Relaxed structures from a DFT study of interstitial O in amorphous In-Ga-Zn oxide (In:Ga:Zn = 2:1:3)

They can include metastable forms and reference structures, such as a clean host or a free molecule. Learned potentials proposed many of the starting structures, and made any amorphous part.

A periodic cell (Ga12In24O91Zn36, charge -2), relaxed in HSE06:
163
Lattice="12.6289 0 0 0 12.6289 0 0 0 12.6289" pbc="T T T"
O 4.745 0.825 0.21
Zn 11.815 11.881 0.409
Zn 4.27 5.601 0.502
O 5.757 4.26 0.557
O 10.255 5.16 0.609
O 8.673 10.444 0.648
O 0.258 7.008 0.734
O 7.532 7.225 0.746
O 0.624 0.53 0.897
O 0.827 3.779 0.881
Zn 9.252 1.387 1.049
In 6.707 11.323 1.037
Zn 11.845 8.726 1.115
Zn 8.907 6.095 1.64
Zn 1.469 2.201 1.738
In 11.491 3.657 1.696
In 1.454 5.584 1.839
O 1.85 10.082 1.836
Zn 4.525 0.991 2.072
Zn 1.696 12.017 2.059
O 8.175 0.044 2.189
O 6.169 2.181 2.218
In 5.941 7.908 2.219
O 10.936 11.766 2.16
O 4.844 6.201 2.259
Ga 9.25 11.131 2.298
Ga 6.183 4.083 2.387
O 6.864 9.717 2.519
O 10.055 2.355 2.659
O 5.548 12.061 2.721
O 2.777 1.157 2.765
O 7.845 4.78 2.865
O 11.799 8.824 3.009
O 12.356 5.095 3.061
O 9.643 7.014 3.147
Ga 2.453 8.91 3.134
O 4.278 9.102 3.14
O 0.13 2.371 3.183
O 2.551 4.217 3.182
O 2.219 7.068 3.237
In 11.508 0.759 3.316
Zn 11.573 6.803 3.406
O 0.568 12.067 3.656
In 6.859 0.854 3.798
Ga 4.898 10.721 3.796
Zn 9.048 3.46 3.943
O 5.12 4.108 3.926
O 9.107 10.365 3.948
Zn 3.737 2.695 4.085
In 3.775 5.781 4.134
O 6.574 7.633 4.208
Zn 12.59 10.307 4.218
Ga 7.572 9.287 4.287
In 0.91 3.868 4.533
Zn 10.402 8.756 4.482
O 3.362 11.433 4.503
In 8.26 6.308 4.565
O 1.57 9.278 4.738
In 2.012 0.417 4.757
O 4.987 1.363 4.921
O 7.634 2.526 5.004
O 10.952 0.384 5.24
O 6.113 10.178 5.162
O 9.626 4.763 5.322
O 11.953 6.896 5.335
O 8.784 8.229 5.429
O 7.833 12.521 5.45
O 2.247 2.355 5.466
Zn 6.081 3.725 5.569
O 2.045 5.428 5.665
In 1.318 7.411 5.686
O 11.354 10.009 5.717
Zn 9.825 11.407 5.659
O 12.021 3.349 5.867
Zn 5.205 8.359 5.864
O 7.12 5.292 5.967
Zn 11.368 5.211 6.079
O 4.51 6.277 6.067
In 2.74 10.6 6.355
Ga 7.983 1.475 6.517
Ga 11.374 1.711 6.451
O 1.341 12.102 6.5
O 3.461 8.72 6.596
In 6.761 11.284 6.902
In 4.59 1.235 6.968
Zn 8.616 4.597 7.02
O 9.682 1.668 7.137
O 4.94 3.419 7.116
Zn 6.229 6.482 7.138
O 8.828 10.61 7.226
O 4.536 11.636 7.175
O 6.65 8.409 7.349
Zn 8.707 8.535 7.348
Zn 1.618 2.42 7.415
Zn 11.902 9.25 7.418
In 3.385 4.945 7.499
O 6.604 0.824 7.639
O 0.855 8.022 7.652
O 12.55 1.508 7.868
O 8.742 6.352 7.989
O 11.606 5.417 8.074
O 7.899 3.234 8.154
O 1.437 4.203 8.197
O 3.036 1.429 8.312
Zn 2.812 8.551 8.48
O 10.521 8.34 8.585
O 2.343 10.695 8.643
In 0.713 12.22 8.558
Ga 10.356 6.53 8.822
O 11.796 10.759 8.831
O 5.976 5.918 8.929
In 0.812 6.236 8.946
O 2.882 6.621 8.922
O 6.434 10.921 8.937
Ga 4.229 11.001 8.949
Zn 9.671 11.163 8.876
Zn 9.2 1.971 8.976
Zn 12.212 3.694 9.084
In 6.139 3.802 9.113
Zn 6.378 8.979 9.206
O 8.79 0.194 9.62
O 4.074 4.193 9.556
O 4.431 9.213 9.584
Zn 7.761 6.336 9.727
In 6.646 0.199 9.83
O 10.648 2.772 9.947
Zn 3.652 2.294 9.965
Zn 4.347 6.061 10.107
O 4.514 12.338 10.169
O 5.85 2.125 10.357
O 0.106 0.505 10.509
O 10.022 5.861 10.506
O 0.131 7.616 10.501
O 7.475 8.085 10.51
In 11.502 9.349 10.496
O 0.218 4.92 10.64
O 9.596 10.237 10.641
O 7.552 4.736 10.868
Ga 11.343 1.505 11.196
O 2.481 2.351 11.451
In 9.455 3.967 11.546
Zn 4.573 8.772 11.535
Zn 8.939 11.88 11.508
Zn 1.573 3.986 11.687
O 5.02 6.843 11.74
Zn 1.574 0.738 11.773
In 11.549 6.266 11.87
Zn 1.612 7.207 11.853
O 2.67 8.737 11.909
Ga 4.342 11.922 11.929
O 7.122 12.507 11.93
In 8.631 8.738 12.049
O 10.371 0.292 12.25
Zn 6.717 5.873 12.187
O 2.539 11.702 12.201
O 10.6 8.179 12.286
O 12.542 10.164 12.343
In 6.292 2.195 12.45
O 11.088 2.8 12.465
O 2.495 5.608 12.537
O 5.191 10.377 12.525
O 8.283 2.568 12.55
Ga 1.768 10.101 12.6
